Relaxed structures: P63/mmc Re(0001) on F-43m BAs(110)

10 cells of Re(0001) on 4 of BAs(110), with [1-100] along [001]; the film is strained by +0.3% and −1.7% in the plane and +0.4% along its normal. The learned potential PET-MAD placed the film on the substrate, for up to three pairs of terminations. DFT then relaxed up to 6 Å on each side of the interface, with the rest of the substrate held and the rest of the film rigid, and the same atoms of each slab alone.

The interface (As56B56Re60), relaxed in r2SCAN+rVV10:
172
Lattice="0 4.7805 0 -13.5212 0 0 0 0 50.4" pbc="T T F"
As -10.144 1.116 7.608
As -6.764 1.116 7.608
As -3.384 1.116 7.608
As -0.004 1.116 7.608
B -11.834 2.119 8.134
B -8.454 2.119 8.134
B -5.073 2.119 8.134
B -1.693 2.119 8.134
As -11.831 3.611 9.449
As -8.451 3.611 9.449
As -5.071 3.611 9.449
As -1.69 3.611 9.449
B -10.142 4.776 9.434
B -6.762 4.776 9.434
B -3.381 4.776 9.434
B -0.001 4.776 9.434
As -13.519 1.188 11.135
As -10.138 1.188 11.135
As -6.758 1.188 11.135
As -3.378 1.188 11.135
B -11.829 2.383 11.152
B -8.448 2.383 11.152
B -5.068 2.383 11.152
B -1.688 2.383 11.152
B -10.141 0 12.827
B -6.761 0 12.827
B -3.38 0 12.827
B 0 0 12.827
As -11.831 3.585 12.827
As -8.451 3.585 12.827
As -5.07 3.585 12.827
As -1.69 3.585 12.827
As -10.141 1.195 14.517
As -6.761 1.195 14.517
As -3.38 1.195 14.517
As 0 1.195 14.517
B -11.831 2.39 14.517
B -8.451 2.39 14.517
B -5.07 2.39 14.517
B -1.69 2.39 14.517
B -10.141 0 16.207
B -6.761 0 16.207
B -3.38 0 16.207
B 0 0 16.207
As -11.831 3.585 16.207
As -8.451 3.585 16.207
As -5.07 3.585 16.207
As -1.69 3.585 16.207
As -10.141 1.195 17.898
As -6.761 1.195 17.898
As -3.38 1.195 17.898
As 0 1.195 17.898
B -11.831 2.39 17.898
B -8.451 2.39 17.898
B -5.07 2.39 17.898
B -1.69 2.39 17.898
B -10.141 0 19.588
B -6.761 0 19.588
B -3.38 0 19.588
B 0 0 19.588
As -11.831 3.585 19.588
As -8.451 3.585 19.588
As -5.07 3.585 19.588
As -1.69 3.585 19.588
As -10.141 1.195 21.278
As -6.761 1.195 21.278
As -3.38 1.195 21.278
As 0 1.195 21.278
B -11.831 2.39 21.278
B -8.451 2.39 21.278
B -5.07 2.39 21.278
B -1.69 2.39 21.278
B -10.141 0 22.968
B -6.761 0 22.968
B -3.38 0 22.968
B 0 0 22.968
As -11.831 3.585 22.968
As -8.451 3.585 22.968
As -5.07 3.585 22.968
As -1.69 3.585 22.968
As -10.141 1.195 24.658
As -6.761 1.195 24.658
As -3.38 1.195 24.658
As 0 1.195 24.658
B -11.831 2.39 24.658
B -8.451 2.39 24.658
B -5.07 2.39 24.658
B -1.69 2.39 24.658
B -6.761 0.021 26.337
As -11.831 3.579 26.329
As -8.459 3.611 26.33
As -5.063 3.611 26.329
As -1.69 3.579 26.329
B 0 4.732 26.325
B -10.142 4.776 26.372
B -3.38 4.776 26.372
B -11.873 2.32 27.921
B -1.648 2.32 27.921
As 0 1.089 28.029
As -6.761 1.294 27.976
B -8.484 2.433 28
B -5.038 2.434 27.999
As -10.16 1.201 28.095
As -3.362 1.202 28.095
B -6.76 0.22 29.618
As -8.417 3.638 29.731
As -5.104 3.639 29.73
As -11.919 3.066 29.8
As -1.601 3.067 29.8
B 0 0.548 30.074
B -10.245 0.716 30.146
B -3.28 0.721 30.146
Re 0.001 2.163 31.548
Re -6.76 4.423 31.621
Re -10.782 2.085 31.745
Re -8.098 2.064 31.748
Re -5.42 2.064 31.747
Re -2.737 2.085 31.746
Re -12.15 4.577 31.651
Re -1.369 4.577 31.652
Re -9.434 4.443 31.885
Re -4.085 4.444 31.884
Re 0.001 0.544 33.831
Re -10.817 0.526 33.921
Re -8.081 0.481 33.922
Re -5.438 0.481 33.921
Re -2.702 0.526 33.922
Re -12.173 2.928 33.866
Re -6.759 2.864 33.868
Re -1.346 2.928 33.866
Re -9.444 2.862 33.965
Re -4.075 2.862 33.965
Re -10.837 2.099 36.191
Re -8.112 2.078 36.201
Re -5.407 2.078 36.201
Re -2.682 2.099 36.191
Re 0.001 2.096 36.156
Re -12.184 4.483 36.157
Re -9.477 4.474 36.193
Re -6.759 4.454 36.243
Re -4.042 4.474 36.193
Re -1.335 4.484 36.157
Re -10.816 0.508 38.384
Re -8.112 0.508 38.384
Re -5.407 0.508 38.384
Re -2.703 0.508 38.384
Re 0.001 0.508 38.384
Re -12.168 2.898 38.384
Re -9.464 2.898 38.384
Re -6.759 2.898 38.384
Re -4.055 2.898 38.384
Re -1.351 2.898 38.384
Re -10.816 2.094 40.65
Re -8.112 2.094 40.65
Re -5.408 2.094 40.65
Re -2.704 2.094 40.65
Re 0.001 2.094 40.65
Re -12.168 4.484 40.65
Re -9.464 4.484 40.65
Re -6.76 4.484 40.65
Re -4.056 4.484 40.65
Re -1.351 4.484 40.65
Re -10.816 0.511 42.785
Re -8.112 0.511 42.785
Re -5.408 0.511 42.785
Re -2.704 0.511 42.785
Re 0.001 0.511 42.785
Re -12.169 2.902 42.785
Re -9.464 2.902 42.785
Re -6.76 2.902 42.785
Re -4.056 2.902 42.785
Re -1.351 2.902 42.785

The strained slab of P63/mmc Re(0001) alone (Re60), relaxed in r2SCAN+rVV10:
60
Lattice="0 4.7805 0 -13.5212 0 0 0 0 25.6" pbc="T T F"
Re -10.822 2.12 7.308
Re -8.118 2.12 7.308
Re -5.414 2.12 7.308
Re -2.71 2.12 7.308
Re -0.005 2.12 7.308
Re -12.175 4.51 7.308
Re -9.47 4.51 7.308
Re -6.766 4.51 7.308
Re -4.062 4.51 7.308
Re -1.358 4.51 7.308
Re -10.822 0.535 9.414
Re -8.118 0.535 9.414
Re -5.414 0.535 9.414
Re -2.71 0.535 9.414
Re -0.005 0.535 9.414
Re -12.175 2.925 9.414
Re -9.47 2.925 9.414
Re -6.766 2.925 9.414
Re -4.062 2.925 9.414
Re -1.358 2.925 9.414
Re -10.822 2.141 11.728
Re -8.118 2.141 11.728
Re -5.414 2.141 11.728
Re -2.71 2.141 11.728
Re -0.005 2.141 11.728
Re -12.174 4.532 11.728
Re -9.47 4.532 11.728
Re -6.766 4.532 11.728
Re -4.062 4.532 11.728
Re -1.358 4.532 11.728
Re -10.822 0.58 13.913
Re -8.118 0.58 13.913
Re -5.414 0.58 13.913
Re -2.709 0.58 13.913
Re -0.005 0.58 13.913
Re -12.174 2.97 13.913
Re -9.47 2.97 13.913
Re -6.766 2.97 13.913
Re -4.062 2.97 13.913
Re -1.357 2.97 13.913
Re -10.823 2.166 16.179
Re -8.118 2.166 16.179
Re -5.414 2.166 16.179
Re -2.71 2.166 16.179
Re -0.006 2.166 16.179
Re -12.175 4.556 16.179
Re -9.471 4.556 16.179
Re -6.766 4.556 16.179
Re -4.062 4.556 16.179
Re -1.358 4.556 16.179
Re -10.823 0.584 18.315
Re -8.119 0.584 18.315
Re -5.414 0.584 18.315
Re -2.71 0.584 18.315
Re -0.006 0.584 18.315
Re -12.175 2.974 18.315
Re -9.471 2.974 18.315
Re -6.766 2.974 18.315
Re -4.062 2.974 18.315
Re -1.358 2.974 18.315
